Relaxed structures: PtS2 on HfNCl

In the stack, the two sheets are strained by up to about 3% to share a cell.

The stack (Cl14Hf14N14Pt7S14), relaxed in r2SCAN+rVV10:
63
Lattice="9.3794 0 0 -4.6897 8.1228 0 0 0 26.0575" pbc="T T F"
Cl 2.009 0.387 6.99
Cl 8.04 1.546 6.99
Cl 4.69 2.708 6.991
Cl 1.341 3.868 6.99
Cl -2.011 5.028 6.99
Cl 4.02 6.19 6.99
Cl 0.67 7.35 6.99
Hf 0 0 8.795
Hf 6.03 1.16 8.795
Hf 2.68 2.321 8.795
Hf -0.67 3.481 8.795
Hf 5.36 4.641 8.795
Hf 2.01 5.802 8.795
Hf -1.34 6.962 8.795
N 4.02 0.773 9.25
N 0.67 1.934 9.25
N 6.7 3.094 9.25
N 3.35 4.255 9.25
N 0 5.415 9.25
N -3.35 6.576 9.25
N 2.68 7.736 9.25
N -0.001 0 10.961
N 6.029 1.16 10.961
N 2.68 2.321 10.961
N -0.67 3.481 10.962
N 5.36 4.641 10.961
N 2.009 5.802 10.962
N -1.34 6.963 10.961
Hf 4.02 0.774 11.416
Hf 0.67 1.934 11.416
Hf 6.7 3.094 11.416
Hf 3.35 4.255 11.416
Hf 0 5.415 11.417
Hf -3.35 6.575 11.415
Hf 2.68 7.736 11.415
Cl 2.007 0.393 13.212
Cl 8.034 1.544 13.219
Cl 4.691 2.708 13.225
Cl 1.338 3.868 13.224
Cl -2.005 5.032 13.219
Cl 4.023 6.183 13.211
Cl 0.67 7.348 13.223
S 5.67 0.944 16.573
S -0.356 2.108 16.578
S 2.989 3.265 16.574
S 6.336 4.423 16.578
S 0.309 5.584 16.574
S 3.657 6.751 16.583
S -2.368 7.902 16.584
Pt 0.31 0.171 17.813
Pt 3.66 1.33 17.811
Pt 7.009 2.49 17.811
Pt 0.981 3.652 17.812
Pt 4.329 4.811 17.811
Pt -1.7 5.971 17.813
Pt 1.65 7.133 17.811
S 7.68 0.556 19.047
S 1.651 1.718 19.047
S 4.999 2.877 19.047
S -1.029 4.036 19.048
S 2.321 5.199 19.047
S 5.668 6.359 19.047
S -0.36 7.52 19.047
